Relaxed structures: SrZrO3/BaTiO3 on SrZrO3(001)

Each layer is strained to the substrate's lattice, and an alloy is one ordered cell. In a superlattice, the layers' middles were held while the interfaces relaxed.

Bulk SrZrO3, strained in its (001) plane, started from a⁻a⁻c⁻ tilts (SrZrO3), relaxed in r2SCAN:
{"group": "C2/c", "cell": {"a": 10.084, "b": 5.812, "c": 5.812, "beta": 124.89}, "sites": [["O", "4e", 0, 0.3043, 0.25], ["O", "8f", 0.2252, 0.046, 0.1794], ["Sr", "4e", 0, 0.2557, 0.75], ["Zr", "4d", 0.25, 0.25, 0.5]]}
